Relaxed surfaces of NiTiO3 (R-3)

Miller indices refer to the conventional cell with roughly a = 5.0 Å, c = 13.8 Å. A slab's termination, or an adsorbate's site, needn't be the most stable one. Unless it was free, the lattice is the bulk crystal's, which may come from another functional.

A (10-14) slab with CO added as an adsorbate (1 C, 12 Ni, 37 O and 12 Ti atoms, net moment 2 μB), relaxed in r2SCAN+U with the first 18 atoms held:
62
Lattice="5.0419 0 0 0 14.8388 0 0 0 22.6628" pbc="T T F"
O 1.495 1.56 6.168
O 1.495 8.979 6.168
O 4.235 2.642 6.855
O 0.658 6.323 6.916
O 4.235 10.061 6.855
O 0.658 13.742 6.916
Ti 0.168 0.675 7.156
Ti 0.168 8.095 7.156
Ni 0.039 4.393 7.268
Ni 0.039 11.813 7.268
Ti 2.597 2.158 7.461
Ti 2.597 9.578 7.46
O 3.368 0.315 7.766
Ni 2.429 5.962 7.77
O 3.368 7.735 7.765
Ni 2.43 13.381 7.772
O 1.864 3.959 7.865
O 1.864 11.378 7.866
O 0.992 1.233 8.68
O 0.998 8.667 8.675
O 4.03 5.056 8.827
O 4.044 12.493 8.818
O 3.247 2.384 9.534
O 3.256 9.811 9.528
O 1.702 6.021 9.632
O 1.701 13.432 9.651
Ni 2.541 0.463 9.793
Ti 2.532 4.062 9.842
Ni 2.539 7.881 9.8
Ti 2.527 11.468 9.82
Ni 5.03 1.843 10.343
Ti 0.007 5.683 10.343
Ni 5.035 9.258 10.345
Ti 5.033 13.082 10.334
O 0.81 3.696 10.5
O 0.818 11.125 10.518
O 4.324 7.36 10.603
O 4.318 14.751 10.634
O 3.468 4.651 11.396
O 3.518 12.058 11.35
O 1.54 1.039 11.472
O 1.534 8.489 11.465
O 0.624 5.766 12.204
O 0.651 13.177 12.304
O 4.221 1.986 12.39
Ni 0.104 3.801 12.381
O 4.192 9.373 12.439
Ni 0.077 11.16 12.393
Ti 4.985 0.145 12.686
Ti 5.008 7.497 12.656
Ni 2.477 12.74 12.884
Ti 2.389 1.58 12.978
Ti 2.35 9.046 12.993
Ni 2.707 5.128 13.106
O 1.907 3.391 13.202
O 3.383 6.93 13.233
O 1.845 10.808 13.246
O 3.329 14.513 13.287
O 1.042 0.753 13.983
O 1.086 8.095 13.976
C 2.327 5.378 14.831
O 2.104 5.53 15.927

A (10-14) slab with CO added as an adsorbate (1 C, 12 Ni, 37 O and 12 Ti atoms), relaxed in r2SCAN+U with the first 18 atoms held:
62
Lattice="5.0419 0 0 0 14.8388 0 0 0 22.6628" pbc="T T F"
O 1.495 1.56 6.168
O 1.495 8.979 6.168
O 4.235 2.642 6.855
O 0.658 6.323 6.916
O 4.235 10.061 6.855
O 0.658 13.742 6.916
Ti 0.168 0.675 7.156
Ti 0.168 8.095 7.156
Ni 0.039 4.393 7.268
Ni 0.039 11.813 7.268
Ti 2.597 2.158 7.461
Ti 2.597 9.578 7.46
O 3.368 0.315 7.766
Ni 2.429 5.962 7.77
O 3.368 7.735 7.765
Ni 2.43 13.381 7.772
O 1.864 3.959 7.865
O 1.864 11.378 7.866
O 0.993 1.238 8.68
O 0.986 8.664 8.681
O 4.04 5.071 8.812
O 4.046 12.489 8.816
O 3.25 2.384 9.526
O 3.242 9.806 9.527
O 1.696 6.013 9.646
O 1.698 13.429 9.643
Ni 2.533 0.459 9.807
Ti 2.524 4.049 9.821
Ni 2.527 7.883 9.798
Ti 2.51 11.469 9.83
Ni 5.028 1.835 10.349
Ti 5.027 5.666 10.329
Ti 5.029 13.078 10.338
Ni 5.017 9.268 10.362
O 0.815 3.703 10.51
O 4.301 7.327 10.626
O 0.82 11.129 10.561
O 4.31 14.753 10.635
O 3.512 4.645 11.343
O 3.518 12.074 11.339
O 1.531 1.069 11.478
O 1.514 8.467 11.467
O 0.644 5.759 12.295
O 0.681 13.208 12.285
O 4.191 1.988 12.396
Ni 0.083 3.759 12.387
O 4.176 9.384 12.358
Ni 0.033 11.225 12.499
Ti 4.97 0.148 12.692
Ti 4.949 7.556 12.687
Ni 2.471 5.324 12.886
Ni 2.496 12.744 12.88
Ti 2.352 1.63 13.003
Ti 2.344 9.025 12.979
O 1.856 3.399 13.246
O 3.306 7.082 13.303
O 1.89 10.805 13.255
O 3.34 14.492 13.314
O 1.031 0.742 13.992
O 0.999 8.17 13.983
C 4.511 11.429 14.438
O 4.479 11.386 15.562

A (10-14) slab with H2O added as an adsorbate (2 H, 12 Ni, 37 O and 12 Ti atoms), relaxed in r2SCAN+U with the first 18 atoms held:
63
Lattice="5.0419 0 0 0 14.8388 0 0 0 22.6628" pbc="T T F"
O 1.495 1.56 6.168
O 1.495 8.979 6.168
O 4.235 2.642 6.855
O 0.658 6.323 6.916
O 4.235 10.061 6.855
O 0.658 13.742 6.916
Ti 0.168 0.675 7.156
Ti 0.168 8.095 7.156
Ni 0.039 4.393 7.268
Ni 0.039 11.813 7.268
Ti 2.597 2.158 7.461
Ti 2.597 9.578 7.46
O 3.368 0.315 7.766
Ni 2.429 5.962 7.77
O 3.368 7.735 7.765
Ni 2.43 13.381 7.772
O 1.864 3.959 7.865
O 1.864 11.378 7.866
O 0.979 1.248 8.688
O 0.997 8.657 8.677
O 4.054 5.062 8.83
O 4.036 12.492 8.794
O 3.24 2.385 9.545
O 3.252 9.804 9.513
O 1.689 6 9.643
O 1.698 13.44 9.635
Ni 2.528 0.466 9.784
Ni 2.538 7.872 9.798
Ti 2.527 11.465 9.81
Ti 2.501 4.057 9.855
Ni 5.031 9.26 10.333
Ti 5.029 13.081 10.301
Ni 5.012 1.861 10.386
Ti 5.023 5.649 10.365
O 0.816 11.129 10.485
O 0.833 3.698 10.621
O 4.314 7.335 10.631
O 4.301 14.746 10.616
O 3.514 12.074 11.32
O 3.491 4.683 11.354
O 1.512 0.99 11.494
O 1.554 8.506 11.467
O 0.703 5.841 12.303
O 4.226 9.461 12.327
O 0.651 13.158 12.258
O 4.146 1.918 12.424
Ni 0.102 11.193 12.367
Ni 4.997 3.843 12.595
Ti 4.95 0.086 12.661
Ti 5.026 7.627 12.678
Ni 2.566 5.553 12.908
Ni 2.469 12.696 12.885
Ti 2.37 1.371 13.018
Ti 2.401 9.077 12.982
O 1.874 10.844 13.248
O 3.3 14.439 13.304
O 3.373 7.284 13.353
O 1.69 3.13 13.465
O 0.996 0.541 13.997
H 2.369 3.612 14.003
O 1.053 8.232 13.984
O 3.776 4.478 14.063
H 4.173 4.971 14.785

A (10-14) slab with H2O added as an adsorbate (2 H, 12 Ni, 37 O and 12 Ti atoms), relaxed in r2SCAN+U with the first 18 atoms held:
63
Lattice="5.0419 0 0 0 14.8388 0 0 0 22.6628" pbc="T T F"
O 1.495 1.56 6.168
O 1.495 8.979 6.168
O 4.235 2.642 6.855
O 0.658 6.323 6.916
O 4.235 10.061 6.855
O 0.658 13.742 6.916
Ti 0.168 0.675 7.156
Ti 0.168 8.095 7.156
Ni 0.039 4.393 7.268
Ni 0.039 11.813 7.268
Ti 2.597 2.158 7.461
Ti 2.597 9.578 7.46
O 3.368 0.315 7.766
Ni 2.429 5.962 7.77
O 3.368 7.735 7.765
Ni 2.43 13.381 7.772
O 1.864 3.959 7.865
O 1.864 11.378 7.866
O 0.983 1.247 8.683
O 0.994 8.657 8.678
O 4.053 5.066 8.828
O 4.037 12.49 8.803
O 3.244 2.387 9.535
O 3.25 9.804 9.519
O 1.696 6.005 9.647
O 1.696 13.435 9.64
Ni 2.526 0.464 9.79
Ti 2.518 4.054 9.845
Ni 2.537 7.877 9.8
Ti 2.526 11.469 9.816
Ni 5.028 9.261 10.336
Ti 5.028 13.084 10.317
Ni 5.015 1.849 10.372
Ti 5.03 5.655 10.356
O 0.815 11.125 10.497
O 0.837 3.703 10.589
O 4.313 7.334 10.633
O 4.296 14.744 10.618
O 3.511 12.069 11.331
O 3.508 4.667 11.36
O 1.507 1.018 11.473
O 1.536 8.499 11.47
O 0.688 5.814 12.303
O 0.646 13.167 12.274
O 4.169 1.94 12.39
O 4.204 9.44 12.356
Ni 0.092 11.189 12.376
Ni 0.041 3.794 12.523
Ti 4.944 0.113 12.678
Ti 4.987 7.604 12.681
Ni 2.518 5.457 12.891
Ni 2.467 12.724 12.885
Ti 2.345 1.495 12.996
Ti 2.372 9.065 12.988
O 1.866 10.835 13.248
O 3.337 7.204 13.325
O 3.3 14.472 13.307
O 1.843 3.257 13.388
O 0.996 0.641 13.993
O 1.026 8.207 13.986
H 2.98 3.723 14.059
O 3.871 4.317 14.129
H 4.148 4.512 15.029

A (10-14) slab with H2O added as an adsorbate (2 H, 12 Ni, 37 O and 12 Ti atoms), relaxed in r2SCAN+U with the first 18 atoms held:
63
Lattice="5.0419 0 0 0 14.8388 0 0 0 22.6628" pbc="T T F"
O 1.495 1.56 6.168
O 1.495 8.979 6.168
O 4.235 2.642 6.855
O 0.658 6.323 6.916
O 4.235 10.061 6.855
O 0.658 13.742 6.916
Ti 0.168 0.675 7.156
Ti 0.168 8.095 7.156
Ni 0.039 4.393 7.268
Ni 0.039 11.813 7.268
Ti 2.597 2.158 7.461
Ti 2.597 9.578 7.46
O 3.368 0.315 7.766
Ni 2.429 5.962 7.77
O 3.368 7.735 7.765
Ni 2.43 13.381 7.772
O 1.864 3.959 7.865
O 1.864 11.378 7.866
O 0.989 1.237 8.681
O 0.997 8.659 8.678
O 4.037 5.068 8.824
O 4.042 12.491 8.812
O 3.245 2.385 9.534
O 3.254 9.804 9.522
O 1.693 6.014 9.648
O 1.699 13.433 9.646
Ni 2.527 0.462 9.805
Ti 2.529 4.055 9.844
Ni 2.539 7.879 9.8
Ti 2.531 11.471 9.82
Ti 5.032 5.657 10.344
Ni 5.036 9.265 10.337
Ti 5.032 13.086 10.332
Ni 5.021 1.829 10.351
O 0.806 3.701 10.512
O 0.821 11.124 10.507
O 4.323 7.341 10.626
O 4.3 14.745 10.631
O 3.517 12.062 11.341
O 3.489 4.651 11.372
O 1.51 1.038 11.476
O 1.541 8.494 11.469
O 0.639 5.761 12.286
O 0.653 13.168 12.289
O 4.174 1.967 12.401
Ni 0.064 3.745 12.378
O 4.211 9.42 12.383
Ni 0.098 11.182 12.385
Ti 4.951 0.125 12.698
Ti 4.971 7.564 12.655
Ni 2.478 12.733 12.892
Ti 2.335 1.588 13.003
Ni 2.454 5.292 13.025
Ti 2.378 9.042 12.985
O 1.808 3.331 13.255
O 3.35 7.141 13.273
O 1.87 10.806 13.25
O 3.317 14.474 13.312
O 1.008 0.7 13.998
O 1.051 8.124 14
H 1.59 6.648 14.841
O 1.909 5.718 14.96
H 1.172 5.192 15.288

A (10-14) slab with H2O added as an adsorbate (2 H, 12 Ni, 37 O and 12 Ti atoms, net moment 2 μB), relaxed in r2SCAN+U with the first 18 atoms held:
63
Lattice="5.0419 0 0 0 14.8388 0 0 0 22.6628" pbc="T T F"
O 1.495 1.56 6.168
O 1.495 8.979 6.168
O 4.235 2.642 6.855
O 0.658 6.323 6.916
O 4.235 10.061 6.855
O 0.658 13.742 6.916
Ti 0.168 0.675 7.156
Ti 0.168 8.095 7.156
Ni 0.039 4.393 7.268
Ni 0.039 11.813 7.268
Ti 2.597 2.158 7.461
Ti 2.597 9.578 7.46
O 3.368 0.315 7.766
Ni 2.429 5.962 7.77
O 3.368 7.735 7.765
Ni 2.43 13.381 7.772
O 1.864 3.959 7.865
O 1.864 11.378 7.866
O 0.977 1.239 8.69
O 0.99 8.66 8.683
O 4.061 5.088 8.795
O 4.036 12.496 8.815
O 3.242 2.37 9.519
O 3.24 9.804 9.531
O 1.696 5.993 9.638
O 1.686 13.438 9.653
Ni 2.532 0.472 9.777
Ti 2.519 4.075 9.85
Ni 2.521 7.855 9.821
Ti 2.508 11.456 9.819
Ni 5.008 1.892 10.35
Ti 5.016 5.618 10.346
Ti 5.017 13.076 10.321
Ni 5.01 9.235 10.357
O 0.798 11.137 10.518
O 0.851 3.694 10.615
O 4.304 14.759 10.647
O 4.303 7.31 10.654
O 3.553 4.624 11.264
O 3.498 12.071 11.343
O 1.51 1.029 11.49
O 1.505 8.491 11.473
O 0.613 13.199 12.323
O 4.121 1.981 12.407
O 0.747 5.829 12.353
O 4.153 9.404 12.379
Ni 0.052 11.155 12.393
Ni 4.93 3.919 12.552
Ti 4.938 0.14 12.657
Ti 4.931 7.537 12.693
Ni 2.434 12.693 12.882
Ti 2.373 1.453 12.984
Ti 2.314 9.023 13.003
Ni 2.418 5.354 13.243
O 3.261 7.105 13.319
O 1.822 10.826 13.253
O 3.253 14.524 13.273
O 1.688 3.436 13.445
O 0.967 0.753 13.991
O 0.965 8.196 13.995
O 3.86 4.603 14.128
H 1.553 3.436 14.403
H 4.333 5.315 14.574

A (10-14) slab with H2O added as an adsorbate (2 H, 12 Ni, 37 O and 12 Ti atoms, net moment 2 μB), relaxed in r2SCAN+U with the first 18 atoms held:
63
Lattice="5.0419 0 0 0 14.8388 0 0 0 22.6628" pbc="T T F"
O 1.495 1.56 6.168
O 1.495 8.979 6.168
O 4.235 2.642 6.855
O 0.658 6.323 6.916
O 4.235 10.061 6.855
O 0.658 13.742 6.916
Ti 0.168 0.675 7.156
Ti 0.168 8.095 7.156
Ni 0.039 4.393 7.268
Ni 0.039 11.813 7.268
Ti 2.597 2.158 7.461
Ti 2.597 9.578 7.46
O 3.368 0.315 7.766
Ni 2.429 5.962 7.77
O 3.368 7.735 7.765
Ni 2.43 13.381 7.772
O 1.864 3.959 7.865
O 1.864 11.378 7.866
O 0.985 1.251 8.688
O 1 8.66 8.677
O 4.045 5.054 8.815
O 4.048 12.492 8.804
O 3.246 2.393 9.547
O 3.26 9.8 9.523
O 1.635 6.004 9.607
O 1.718 13.439 9.644
Ni 2.55 0.474 9.791
Ti 2.479 4.063 9.842
Ni 2.535 7.862 9.798
Ti 2.546 11.466 9.815
Ni 0.001 9.255 10.343
Ti 0.005 13.086 10.311
Ni 5.028 1.863 10.398
Ti 4.988 5.644 10.354
O 0.837 11.122 10.495
O 4.325 7.34 10.645
O 4.34 14.755 10.619
O 0.802 3.696 10.706
O 3.375 4.786 11.265
O 3.547 12.069 11.331
O 1.584 1.029 11.511
O 1.563 8.476 11.478
O 0.724 5.748 12.323
O 0.702 13.165 12.266
O 4.283 1.998 12.42
O 4.242 9.432 12.361
Ni 0.135 11.182 12.376
Ni 0.076 3.904 12.498
Ti 0.025 0.125 12.662
Ti 5.025 7.59 12.684
Ni 2.52 12.714 12.887
Ti 2.489 1.402 13.038
Ni 2.619 5.401 12.976
Ti 2.41 9.046 12.991
O 1.907 10.825 13.246
O 3.378 7.209 13.345
O 3.399 14.477 13.292
O 2.06 3.127 13.686
O 1.095 0.568 14.002
O 4.135 4.457 13.984
O 1.06 8.188 13.988
H 2.837 3.475 14.183
H 4.656 5.016 14.57

A (10-14) slab with H2O added as an adsorbate (2 H, 12 Ni, 37 O and 12 Ti atoms), relaxed in r2SCAN+U with the first 18 atoms held:
63
Lattice="5.0419 0 0 0 14.8388 0 0 0 22.6628" pbc="T T F"
O 1.495 1.56 6.168
O 1.495 8.979 6.168
O 4.235 2.642 6.855
O 0.658 6.323 6.916
O 4.235 10.061 6.855
O 0.658 13.742 6.916
Ti 0.168 0.675 7.156
Ti 0.168 8.095 7.156
Ni 0.039 4.393 7.268
Ni 0.039 11.813 7.268
Ti 2.597 2.158 7.461
Ti 2.597 9.578 7.46
O 3.368 0.315 7.766
Ni 2.429 5.962 7.77
O 3.368 7.735 7.765
Ni 2.43 13.381 7.772
O 1.864 3.959 7.865
O 1.864 11.378 7.866
O 0.98 1.247 8.688
O 0.997 8.657 8.677
O 4.053 5.062 8.831
O 4.037 12.493 8.796
O 3.24 2.384 9.545
O 3.252 9.805 9.514
O 1.69 6 9.643
O 1.699 13.44 9.637
Ni 2.53 0.466 9.782
Ni 2.539 7.871 9.799
Ti 2.528 11.465 9.811
Ti 2.501 4.057 9.854
Ni 5.031 9.26 10.333
Ti 5.03 13.08 10.302
Ni 5.013 1.862 10.381
Ti 5.025 5.648 10.366
O 0.816 11.13 10.487
O 0.831 3.698 10.615
O 4.315 7.335 10.629
O 4.304 14.747 10.617
O 3.515 12.074 11.322
O 3.49 4.681 11.354
O 1.516 0.993 11.493
O 1.552 8.506 11.466
O 0.703 5.838 12.302
O 4.222 9.458 12.329
O 0.653 13.161 12.263
O 4.151 1.92 12.421
Ni 0.102 11.19 12.369
Ni 4.986 3.846 12.594
Ti 4.955 0.088 12.663
Ti 5.02 7.622 12.674
Ni 2.563 5.521 12.923
Ni 2.47 12.694 12.884
Ti 2.377 1.376 13.01
Ti 2.397 9.07 12.982
O 1.873 10.842 13.248
O 3.367 7.272 13.345
O 3.3 14.445 13.3
O 1.696 3.154 13.442
O 1.001 0.557 13.996
O 1.046 8.228 13.982
H 2.296 3.596 14.08
O 3.798 4.486 14.087
H 4.226 5.025 14.758

A (10-14) slab (12 Ni, 36 O and 12 Ti atoms), relaxed in r2SCAN+U with the first 18 atoms held:
60
Lattice="5.0419 0 0 0 14.8388 0 0 0 22.6628" pbc="T T F"
O 1.495 1.56 6.168
O 1.495 8.979 6.168
O 4.235 2.642 6.855
O 0.658 6.323 6.916
O 4.235 10.061 6.855
O 0.658 13.742 6.916
Ti 0.168 0.675 7.156
Ti 0.168 8.095 7.156
Ni 0.039 4.393 7.268
Ni 0.039 11.813 7.268
Ti 2.597 2.158 7.461
Ti 2.597 9.578 7.46
O 3.368 0.315 7.766
Ni 2.429 5.962 7.77
O 3.368 7.735 7.765
Ni 2.43 13.381 7.772
O 1.864 3.959 7.865
O 1.864 11.378 7.866
O 0.99 1.238 8.681
O 0.99 8.658 8.68
O 4.041 5.072 8.814
O 4.041 12.491 8.815
O 3.248 2.384 9.527
O 3.248 9.804 9.527
O 1.695 6.014 9.647
O 1.696 13.433 9.648
Ni 2.528 0.463 9.808
Ti 2.524 4.05 9.823
Ni 2.528 7.882 9.807
Ti 2.524 11.469 9.823
Ti 5.028 5.667 10.335
Ti 5.028 13.086 10.336
Ni 5.024 1.835 10.352
Ni 5.025 9.254 10.352
O 0.815 3.702 10.511
O 0.815 11.122 10.511
O 4.305 7.333 10.632
O 4.304 14.752 10.633
O 3.512 4.645 11.344
O 3.512 12.064 11.345
O 1.521 1.059 11.478
O 1.521 8.478 11.478
O 0.647 5.757 12.293
O 0.647 13.177 12.294
O 4.184 1.982 12.395
Ni 0.081 3.756 12.388
O 4.185 9.401 12.395
Ni 0.081 11.175 12.388
Ti 4.956 0.139 12.699
Ti 4.956 7.558 12.699
Ni 2.472 5.323 12.891
Ni 2.472 12.742 12.892
Ti 2.343 1.622 13.003
Ti 2.343 9.042 13.003
O 1.852 3.394 13.244
O 1.852 10.814 13.244
O 3.319 7.073 13.304
O 3.318 14.493 13.304
O 1.016 0.738 13.992
O 1.016 8.157 13.991
